Relaxed structures from a DFT study of Al on Hf's site in a stack of orthorhombic Hf0.5Zr0.5O2 between TiN(111) electrodes with 5.6 more O per nm²

They can include metastable forms and reference structures, such as a clean host or a free molecule. Learned potentials proposed many of the starting structures, and made any amorphous part.

A periodic cell (AlHf35N60O162Ti80Zr36), relaxed in r2SCAN:
374
Lattice="15.1531 0 0 0 10.5307 0 -0.4786 1.3889 25.1728" pbc="T T T"
Ti 1.736 2.485 0.032
Ti 7.719 2.505 0.015
Ti 10.676 2.499 0.002
Ti 4.694 2.56 0.011
Ti 9.204 5.077 0.028
Ti 12.31 5.227 0.026
Ti 1.714 7.764 0.043
Ti 4.674 7.832 0.008
Ti 7.752 7.789 0.004
Ti 10.756 7.804 0.025
Ti 9.211 10.333 0.04
Ti 3.192 10.358 0.046
Ti 3.228 5.115 0.065
N 12.271 3.444 1.012
N 1.687 0.761 1.134
N 4.705 0.781 1.118
N 7.717 0.766 1.13
N 10.737 0.758 1.106
N 13.795 0.828 1.06
N 0.202 3.427 1.081
N 6.214 3.424 1.112
N 1.672 6.019 1.119
N 7.721 6.033 1.119
N 10.764 6.004 1.075
N 4.712 6.062 1.136
N 13.801 6.075 1.119
N 0.153 8.691 1.077
N 6.22 8.685 1.107
N 12.292 8.708 1.087
N 3.209 3.39 1.165
N 9.209 3.362 1.165
N 9.24 8.628 1.159
N 3.195 8.652 1.169
Ti 9.244 1.64 2.306
Ti 0.142 1.655 2.285
Ti 3.183 1.653 2.308
Ti 6.214 1.664 2.307
Ti 12.298 1.681 2.261
Ti 1.683 4.287 2.297
Ti 4.72 4.281 2.329
Ti 7.711 4.271 2.324
Ti 10.744 4.267 2.279
Ti 13.809 4.306 2.254
Ti 0.136 6.927 2.296
Ti 3.21 6.931 2.325
Ti 6.216 6.926 2.303
Ti 9.247 6.914 2.303
Ti 12.294 6.941 2.299
Ti 4.706 9.542 2.32
Ti 7.726 9.54 2.325
Ti 10.751 9.548 2.289
Ti 1.686 9.558 2.299
Ti 13.794 9.588 2.27
N 1.666 2.541 3.542
N 10.765 2.532 3.533
N 13.796 2.552 3.513
N 0.152 5.177 3.532
N 12.282 5.177 3.519
N 1.661 7.804 3.54
N 10.769 7.797 3.543
N 13.796 7.817 3.527
N 0.152 10.446 3.533
N 12.282 10.452 3.516
N 4.706 2.524 3.568
N 7.727 2.515 3.573
N 9.24 5.148 3.553
N 3.19 5.17 3.559
N 6.215 5.152 3.57
N 4.71 7.795 3.573
N 7.731 7.782 3.57
N 3.192 10.435 3.559
N 6.214 10.415 3.566
N 9.236 10.413 3.561
Ti 1.659 0.8 4.792
Ti 4.713 0.773 4.814
Ti 7.713 0.753 4.818
Ti 10.757 0.782 4.785
Ti 13.791 0.789 4.775
Ti 0.144 3.427 4.773
Ti 3.182 3.416 4.807
Ti 6.223 3.372 4.838
Ti 9.252 3.408 4.802
Ti 12.289 3.43 4.762
Ti 4.71 6.036 4.809
Ti 7.717 6.02 4.814
Ti 10.755 6.042 4.787
Ti 13.796 6.049 4.792
Ti 1.658 6.062 4.793
Ti 6.225 8.641 4.837
Ti 0.145 8.693 4.778
Ti 3.177 8.681 4.805
Ti 9.248 8.668 4.804
Ti 12.295 8.695 4.768
N 12.28 1.692 5.948
N 10.764 4.316 5.947
N 10.764 9.586 5.944
N 6.204 1.611 6.033
N 9.259 1.64 5.975
N 0.155 1.67 5.985
N 3.183 1.687 5.96
N 7.738 4.23 6.039
N 1.657 4.313 5.958
N 4.69 4.274 5.999
N 13.781 4.308 5.974
N 0.157 6.935 5.985
N 6.207 6.877 6.025
N 9.263 6.907 5.977
N 3.182 6.953 5.964
N 12.28 6.954 5.957
N 4.687 9.541 5.994
N 7.737 9.499 6.046
N 1.663 9.581 5.961
N 13.784 9.579 5.968
Ti 10.782 2.584 7.039
Ti 12.227 5.2 7.039
Ti 10.786 7.86 7.046
Ti 12.233 10.472 7.035
Ti 7.742 2.417 7.115
Ti 4.668 2.538 7.103
Ti 1.703 2.574 7.06
Ti 13.787 2.569 7.061
Ti 6.214 5.112 7.103
Ti 0.159 5.172 7.077
Ti 3.158 5.217 7.053
Ti 9.26 5.186 7.087
Ti 7.745 7.682 7.122
Ti 1.698 7.836 7.061
Ti 4.678 7.807 7.096
Ti 13.792 7.836 7.062
Ti 0.158 10.438 7.069
Ti 6.204 10.363 7.116
Ti 9.266 10.444 7.093
Ti 3.163 10.486 7.056
O 1.634 0.842 8.348
O 10.758 0.86 8.281
O 3.176 3.502 8.292
O 12.306 3.487 8.336
O 10.755 6.145 8.296
O 3.178 8.761 8.296
O 12.32 8.772 8.305
O 7.649 5.858 8.439
O 1.629 6.115 8.351
O 4.574 0.649 8.535
O 7.59 0.626 8.515
O 13.963 0.791 8.523
O 6.368 3.214 8.517
O 9.354 3.25 8.524
O -0.025 3.421 8.511
O 4.58 5.935 8.493
O 13.965 6.058 8.54
O 6.337 8.52 8.499
O 9.357 8.524 8.521
O -0.036 8.696 8.541
Hf 0.448 1.779 9.79
Hf 13.411 4.429 9.822
Hf 0.444 7.037 9.81
Hf 13.441 9.669 9.797
Hf 5.85 1.588 9.92
Hf 8.025 4.203 9.864
Hf 5.779 6.882 9.917
Hf 8.03 9.483 9.875
Hf 10.59 1.949 10.018
Hf 3.275 4.594 10.044
Hf 3.28 9.869 10.028
Hf 10.546 7.172 10.051
O 1.808 3.187 10.638
O 12.069 11.074 10.632
O 6.524 5.158 10.706
O 9.194 5.753 10.75
O 12.032 5.782 10.656
O 1.823 8.457 10.658
O 4.569 3.149 10.773
O 4.593 8.448 10.813
O 11.989 8.508 10.829
O 9.274 11.097 10.797
O 1.889 0.652 10.883
O 11.976 3.264 10.882
O 1.868 5.914 10.888
O 7.241 7.825 10.871
O 6.656 10.48 10.911
O 7.146 2.645 11.026
O 14.481 3.183 11.125
O 14.552 11.073 11.141
O 14.53 5.818 11.169
O 14.481 8.436 11.156
O 9.436 8.653 11.214
O 4.415 0.692 11.26
O 9.45 3.311 11.25
O 4.379 5.971 11.264
Zr 3.06 2.147 12.086
Zr 3.057 7.402 12.114
Zr 10.837 10.033 12.076
Zr 13.019 1.918 12.156
Zr 0.887 4.556 12.19
Zr 10.769 4.688 12.183
Zr 13.005 7.193 12.183
Zr 0.892 9.835 12.188
O 10.62 6.79 12.328
Zr 5.561 4.364 12.424
Zr 8.431 7.062 12.448
Zr 8.444 1.803 12.494
Zr 5.432 9.683 12.468
O 6.851 5.977 13.087
O 11.819 3.208 13.437
O 12.356 5.636 13.416
O 2.112 5.865 13.448
O 6.925 8.514 13.405
O 11.884 8.541 13.424
O 12.286 10.986 13.433
O 6.991 11.142 13.439
O 1.657 3.076 13.46
O 1.637 8.353 13.465
O 2.098 11.125 13.459
O 4.366 2.702 13.643
O 6.987 3.329 13.573
O 4.341 7.981 13.688
O 9.591 10.588 13.677
O 9.463 5.193 13.813
O 14.198 2.447 13.882
O -0.202 5.072 13.947
O 14.19 7.695 13.887
O -0.246 10.362 13.903
O 4.691 5.266 14.067
O 4.677 10.565 14.143
O 9.231 2.621 14.166
O 9.189 7.892 14.18
Hf 10.915 1.615 14.65
Hf 10.89 6.856 14.603
Hf 0.716 1.573 14.721
Hf 13.26 4.187 14.69
Hf 3.045 4.254 14.652
Hf 0.72 6.839 14.716
Hf 5.88 6.882 14.65
Hf 3.021 9.517 14.68
Hf 13.241 9.484 14.693
Hf 8.099 9.587 14.731
Hf 5.831 1.728 14.761
Al 8.235 4.118 14.859
O 7.223 5.549 15.721
O 11.879 2.956 15.931
O 12.202 5.596 15.878
O 11.847 8.226 15.903
O 12.206 10.855 15.941
O 1.769 2.955 15.973
O 6.853 3 16.029
O 2.128 5.588 15.979
O 1.774 8.206 15.978
O 6.8 8.273 15.953
O 2.094 10.854 15.997
O 7.135 10.927 15.978
O 9.846 1.073 16.401
O 4.177 3.68 16.353
O 9.885 6.377 16.405
O 14.259 8.945 16.437
O 4.127 8.974 16.42
O -0.283 1.031 16.47
O 4.805 1.136 16.536
O 14.253 3.675 16.464
O 9.157 3.77 16.462
O -0.27 6.304 16.467
O 4.859 6.383 16.469
O 9.132 9.062 16.503
Zr 13.217 1.925 17.235
Zr 8.212 1.958 17.247
Zr 5.844 4.591 17.155
Zr 10.833 4.581 17.178
Zr 8.227 7.215 17.174
Zr 13.21 7.205 17.185
Zr 10.828 9.844 17.235
Zr 5.768 9.854 17.244
Zr 3.127 1.96 17.291
Zr 0.751 4.567 17.266
Zr 3.172 7.203 17.262
Zr 0.737 9.826 17.3
O 7.169 5.879 18.421
O 12.217 5.857 18.437
O 11.849 3.216 18.479
O 6.798 8.51 18.548
O 11.867 8.479 18.47
O 7.168 11.138 18.528
O 12.206 11.121 18.538
O 1.785 3.271 18.579
O 6.816 3.262 18.572
O 2.109 5.89 18.562
O 1.796 8.523 18.581
O 2.091 11.163 18.588
O 4.75 5.195 18.933
O 9.821 5.178 18.92
O 9.207 7.814 18.944
O 14.272 7.841 18.929
O 9.218 2.542 18.983
O 14.274 2.535 18.951
O 4.152 2.577 19.04
O -0.29 5.189 18.985
O 4.174 7.841 19.014
O -0.288 10.445 19.038
O 9.821 10.439 18.993
O 4.747 10.463 18.997
Hf 13.176 4.277 19.707
Hf 5.842 6.898 19.719
Hf 10.892 6.903 19.717
Hf 0.724 1.671 19.828
Hf 5.834 1.663 19.76
Hf 10.867 1.656 19.779
Hf 3.139 4.313 19.822
Hf 8.22 4.285 19.776
Hf 0.718 6.924 19.765
Hf 3.145 9.549 19.833
Hf 8.171 9.526 19.774
Hf 13.184 9.517 19.764
O 12.191 5.608 20.947
O 11.852 2.981 21.049
O 7.121 5.587 21.023
O 11.825 8.251 21.027
O 7.131 10.855 21.073
O 12.216 10.925 21.14
O 1.71 2.983 21.178
O 6.775 2.986 21.176
O 2.094 5.627 21.164
O 6.803 8.217 21.165
O 1.7 8.251 21.178
O 2.138 10.873 21.173
O 9.727 6.266 21.313
O 9.227 3.628 21.443
O 14.22 3.635 21.357
O -0.327 6.341 21.41
O 4.747 6.273 21.375
O 14.172 8.957 21.432
O 9.761 11.537 21.421
O 4.772 11.562 21.426
O 4.137 3.651 21.542
O 4.143 8.88 21.55
O 9.213 8.894 21.463
O -0.292 11.542 21.527
Zr 8.207 1.925 22.237
Zr 10.827 9.809 22.222
Zr 3.167 1.932 22.257
Zr 13.285 2.053 22.344
Zr 10.853 4.672 22.29
Zr 3.166 7.116 22.294
Zr 8.217 7.115 22.261
Zr 0.617 9.791 22.264
Zr 0.485 4.692 22.353
Zr 5.718 4.678 22.369
Zr 5.707 9.923 22.383
Zr 13.268 7.231 22.501
O 11.714 6.249 23.323
O 14.067 5.462 23.61
O 11.848 3.176 23.74
O 7.033 5.824 23.723
O 11.862 8.767 23.715
O -0.284 2.998 23.831
O 9.581 5.277 23.81
O 4.232 5.705 23.843
O -0.25 8.377 23.819
O 7.184 10.996 23.775
O 5.735 3.188 23.895
O 1.45 5.67 23.925
O 5.732 8.464 23.915
O 1.229 10.886 23.935
O 4.233 10.944 23.861
O 13.328 11.144 23.889
O 8.667 2.831 23.999
O 2.74 2.953 23.98
O 8.732 8.171 23.973
O 2.724 8.252 23.966
O 10.233 10.874 23.966
Ti 13.399 3.978 25.084
Ti -0.338 6.599 25.105
Ti 13.316 9.197 25.105
Ti -0.287 11.868 25.149
Ti 5.704 6.575 25.162
Ti 5.728 11.833 25.159
Ti 11.785 11.854 25.155

A periodic cell (Hf36N60O162Ti80Zr36), relaxed in HSE06:
374
Lattice="15.1531 0 0 0 10.5307 0 -0.4786 1.3889 25.1728" pbc="T T T"
Ti 1.799 2.543 0.05
Ti 10.685 2.484 0.037
Ti 4.666 2.645 0.025
Ti 6.2 5.16 0.028
Ti 12.309 5.268 0.05
Ti 10.758 7.798 0.03
Ti 4.641 7.92 0.015
Ti 3.2 10.306 0.046
Ti 6.236 10.43 0.025
Ti 0.122 10.513 0.004
Ti 7.724 2.422 0.076
Ti 3.232 5.066 0.076
Ti 9.219 5.084 0.063
Ti 7.753 7.727 0.052
Ti 1.762 7.822 0.06
Ti 9.214 10.342 0.067
N 12.297 3.452 1.022
N 1.68 0.764 1.115
N 4.698 0.783 1.11
N 10.738 0.757 1.133
N 13.767 0.827 1.094
N 0.213 3.434 1.08
N 6.207 3.428 1.128
N 1.666 6.033 1.116
N 7.75 6.027 1.136
N 10.777 6.021 1.095
N 4.714 6.066 1.126
N 0.156 8.697 1.066
N 6.205 8.69 1.123
N 12.314 8.71 1.075
N 7.755 0.751 1.158
N 9.153 3.347 1.169
N 3.223 3.402 1.214
N 13.782 6.084 1.173
N 9.192 8.621 1.154
N 3.202 8.662 1.213
Ti 10.719 4.255 2.213
Ti 13.838 4.353 2.234
Ti 10.734 9.528 2.223
Ti 13.822 9.644 2.246
Ti 9.254 1.629 2.316
Ti 12.337 1.628 2.312
Ti 0.084 1.653 2.257
Ti 3.16 1.695 2.288
Ti 6.256 1.667 2.264
Ti 1.741 4.274 2.305
Ti 7.664 4.32 2.316
Ti 0.099 6.941 2.291
Ti 6.261 6.942 2.266
Ti 9.277 6.905 2.297
Ti 3.19 6.969 2.3
Ti 1.749 9.547 2.308
Ti 7.671 9.588 2.321
Ti 4.668 4.219 2.379
Ti 12.311 6.893 2.363
Ti 4.654 9.491 2.359
N 1.663 2.548 3.527
N 10.764 2.521 3.536
N 13.785 2.566 3.522
N 0.157 5.185 3.521
N 12.282 5.184 3.523
N 1.656 7.813 3.526
N 10.77 7.784 3.541
N 13.787 7.828 3.527
N 0.154 10.449 3.519
N 12.284 10.457 3.518
N 4.703 2.528 3.562
N 7.725 2.521 3.588
N 6.202 5.146 3.561
N 9.229 5.148 3.558
N 3.193 5.178 3.564
N 4.706 7.801 3.566
N 7.728 7.786 3.582
N 3.189 10.442 3.559
N 6.201 10.409 3.56
N 9.228 10.411 3.563
Ti 1.627 0.831 4.748
Ti 4.738 0.818 4.728
Ti 12.238 3.48 4.708
Ti 4.745 6.081 4.725
Ti 12.248 8.743 4.713
Ti 10.728 0.764 4.787
Ti 13.85 0.8 4.825
Ti 0.115 3.367 4.768
Ti 9.284 3.448 4.765
Ti 10.722 6.022 4.791
Ti 1.633 6.092 4.755
Ti 13.856 6.06 4.833
Ti 0.114 8.639 4.778
Ti 9.287 8.707 4.764
Ti 7.66 0.76 4.859
Ti 6.249 3.315 4.857
Ti 3.175 3.407 4.889
Ti 7.66 6.031 4.851
Ti 6.245 8.581 4.853
Ti 3.164 8.67 4.885
N 10.758 4.296 5.843
N 10.763 9.567 5.832
N 0.195 1.696 5.949
N 3.182 1.661 5.9
N 3.188 6.928 5.905
N 6.161 1.617 5.99
N 9.244 1.625 5.993
N 12.277 1.692 5.967
N 1.633 4.33 5.962
N 4.704 4.266 6.004
N 7.733 4.255 6.041
N 13.768 4.315 5.972
N 6.163 6.881 5.984
N 9.247 6.893 5.992
N 0.2 6.962 5.952
N 12.277 6.954 5.974
N 4.701 9.53 6.004
N 7.734 9.519 6.04
N 1.635 9.6 5.965
N 13.77 9.585 5.97
Ti 1.717 2.545 7.037
Ti 13.826 2.569 7.013
Ti 10.77 2.66 7.031
Ti 12.136 5.145 7.011
Ti 0.169 5.257 7.016
Ti 3.167 5.286 7.048
Ti 1.715 7.811 7.045
Ti 13.831 7.834 7.016
Ti 10.774 7.943 7.037
Ti 12.137 10.408 7.006
Ti 0.172 10.523 7.012
Ti 3.171 10.555 7.048
Ti 4.664 2.442 7.108
Ti 7.695 2.435 7.068
Ti 9.346 5.088 7.072
Ti 6.152 5.178 7.07
Ti 4.674 7.709 7.104
Ti 7.695 7.699 7.066
Ti 9.355 10.344 7.073
Ti 6.156 10.439 7.069
O 10.756 0.859 8.25
O 1.652 0.835 8.342
O 3.172 3.489 8.254
O 12.305 3.502 8.306
O 1.652 6.096 8.346
O 10.749 6.143 8.258
O 3.175 8.754 8.254
O 12.313 8.775 8.285
O 4.551 0.622 8.545
O 7.511 0.582 8.515
O 14.014 0.779 8.521
O 6.386 3.194 8.532
O 9.375 3.276 8.502
O -0.059 3.408 8.529
O 7.507 5.838 8.505
O 4.546 5.89 8.54
O 14.019 6.041 8.526
O 6.393 8.472 8.538
O 9.371 8.539 8.486
O -0.063 8.676 8.54
Hf 0.473 1.758 9.774
Hf 13.474 4.395 9.773
Hf 0.472 7.019 9.781
Hf 8.003 9.428 9.838
Hf 13.475 9.654 9.766
Hf 5.883 1.532 9.885
Hf 8.021 4.16 9.856
Hf 5.871 6.789 9.883
Hf 10.617 1.918 10.005
Hf 3.297 4.558 10.021
Hf 10.587 7.165 10.025
Hf 3.306 9.822 10.021
O 12.08 5.765 10.615
O 12.091 11.056 10.626
O 1.84 3.162 10.653
O 9.247 5.721 10.716
O 1.841 8.427 10.655
O 4.603 3.117 10.786
O 12.025 3.23 10.846
O 4.613 8.391 10.791
O 12.024 8.499 10.81
O 9.304 11.043 10.752
O 1.912 0.614 10.877
O 7.234 2.551 10.939
O 6.648 5.154 10.904
O 1.904 5.877 10.88
O 7.233 7.795 10.938
O 6.694 10.445 10.943
O 14.509 3.157 11.131
O 14.569 5.791 11.143
O 14.503 8.415 11.141
O 14.578 11.046 11.124
O 9.491 3.277 11.238
O 9.445 8.61 11.168
O 4.44 0.651 11.258
O 4.426 5.922 11.256
Zr 13.04 1.896 12.145
Zr 3.074 2.105 12.093
Zr 10.856 4.678 12.082
Zr 3.078 7.373 12.097
Zr 10.847 10 12.052
Zr 0.904 4.542 12.181
Zr 13.036 7.189 12.159
Zr 0.91 9.809 12.175
O 10.664 6.79 12.25
Zr 8.453 1.676 12.409
Zr 5.449 4.326 12.423
Zr 8.464 6.999 12.411
Zr 5.441 9.61 12.442
O 1.65 3.053 13.44
O 11.83 3.19 13.392
O 12.386 5.631 13.376
O 2.111 5.842 13.439
O 7.077 5.772 13.419
O 1.65 8.326 13.448
O 6.885 8.395 13.435
O 11.904 8.524 13.402
O 12.284 10.97 13.412
O 2.096 11.101 13.446
O 6.862 3.126 13.457
O 7.026 11.026 13.454
O 9.597 10.536 13.647
O 4.315 2.665 13.686
O 9.645 5.202 13.737
O 4.33 7.937 13.686
O 14.187 2.431 13.873
O -0.2 5.054 13.917
O 14.194 7.691 13.867
O -0.244 10.346 13.874
O 9.216 2.575 14.058
O 4.701 5.243 14.081
O 9.207 7.869 14.097
O 4.677 10.512 14.1
Hf 10.902 1.594 14.612
Hf 10.923 6.86 14.564
Hf 0.707 1.555 14.712
Hf 5.818 1.632 14.74
Hf 3.02 4.236 14.662
Hf 8.093 4.244 14.721
Hf 13.249 4.177 14.67
Hf 0.712 6.821 14.709
Hf 5.842 6.888 14.724
Hf 3.009 9.498 14.677
Hf 8.087 9.529 14.726
Hf 13.243 9.478 14.686
O 11.862 2.946 15.902
O 12.167 5.587 15.856
O 11.855 8.213 15.893
O 12.167 10.846 15.924
O 1.755 2.939 15.963
O 6.793 2.991 16.009
O 2.071 5.574 15.979
O 7.111 5.62 15.971
O 1.759 8.199 15.976
O 6.801 8.262 15.993
O 2.054 10.836 15.987
O 7.107 10.895 15.989
O 9.805 6.343 16.327
O 14.825 1.024 16.448
O 9.792 1.064 16.36
O 4.125 3.702 16.397
O 14.236 3.67 16.448
O 14.836 6.297 16.443
O 14.254 8.941 16.43
O 4.121 8.97 16.41
O 4.755 1.121 16.509
O 9.152 3.726 16.46
O 4.763 6.39 16.486
O 9.147 9.017 16.477
Zr 13.19 1.936 17.224
Zr 10.812 4.607 17.169
Zr 8.213 7.216 17.249
Zr 13.196 7.218 17.193
Zr 10.8 9.86 17.227
Zr 3.108 1.973 17.294
Zr 8.189 1.96 17.254
Zr 0.708 4.578 17.271
Zr 5.734 4.602 17.275
Zr 3.118 7.225 17.286
Zr 0.705 9.843 17.304
Zr 5.734 9.864 17.269
O 12.168 5.876 18.418
O 11.817 3.239 18.458
O 7.113 5.921 18.518
O 11.836 8.5 18.458
O 12.165 11.144 18.521
O 7.122 11.176 18.531
O 1.748 3.285 18.57
O 6.799 3.292 18.578
O 2.059 5.909 18.571
O 1.76 8.548 18.593
O 6.781 8.549 18.574
O 2.056 11.186 18.579
O 14.238 2.553 18.932
O 9.756 5.22 18.866
O 14.237 7.861 18.921
O 4.135 2.615 19.017
O 9.183 2.567 18.978
O -0.336 5.216 18.97
O 4.692 5.227 18.977
O 9.188 7.845 18.963
O 4.142 7.875 19.008
O -0.326 10.47 19.019
O 4.707 10.493 18.99
O 9.775 10.471 18.955
Hf 13.137 4.287 19.71
Hf 10.866 6.912 19.741
Hf 0.69 1.688 19.82
Hf 5.801 1.69 19.78
Hf 10.831 1.679 19.777
Hf 8.192 4.317 19.809
Hf 0.672 6.941 19.789
Hf 5.797 6.944 19.775
Hf 13.147 9.535 19.763
Hf 8.15 9.56 19.804
Hf 3.067 4.321 19.858
Hf 3.117 9.572 19.852
O 12.108 5.593 20.929
O 11.845 2.983 21.038
O 11.806 8.271 21.021
O 7.067 5.601 21.071
O 7.08 10.876 21.083
O 12.177 10.942 21.129
O 1.72 2.985 21.151
O 6.768 2.998 21.183
O 2.023 5.65 21.18
O 6.785 8.239 21.187
O 1.671 8.272 21.204
O 2.096 10.888 21.179
O 14.213 3.654 21.349
O 9.668 6.259 21.315
O 4.687 6.302 21.403
O -0.407 6.371 21.415
O 14.158 8.989 21.425
O 9.712 11.539 21.406
O 4.717 11.582 21.422
O 9.223 3.637 21.453
O 9.194 8.904 21.474
O -0.319 11.567 21.523
O 4.12 3.667 21.553
O 4.121 8.895 21.56
Zr 10.799 9.843 22.224
Zr 8.178 1.939 22.25
Zr 3.136 1.966 22.265
Zr 13.27 2.079 22.337
Zr 10.822 4.701 22.324
Zr 3.116 7.141 22.316
Zr 8.179 7.139 22.278
Zr 0.581 9.828 22.277
Zr 5.676 4.723 22.41
Zr 0.39 4.759 22.409
Zr 5.665 9.965 22.419
Zr 13.243 7.319 22.561
O 11.694 6.303 23.336
O 11.905 8.864 23.649
O 11.854 3.2 23.724
O 14.06 5.553 23.651
O 7.004 5.903 23.712
O -0.318 3.051 23.843
O 4.226 5.71 23.847
O -0.271 8.418 23.827
O 7.15 11.049 23.759
O 5.755 3.26 23.922
O 9.586 5.266 23.853
O 1.478 5.695 23.914
O 5.74 8.539 23.94
O 1.241 10.898 23.934
O 4.223 10.951 23.851
O 13.332 11.213 23.882
O 8.665 2.812 24.009
O 2.747 2.956 24
O 8.731 8.152 23.982
O 2.733 8.26 23.994
O 10.217 10.874 23.983
Ti 13.374 3.909 25.139
Ti 13.278 9.12 25.129
Ti 11.803 1.407 25.164
Ti -0.364 6.64 25.156
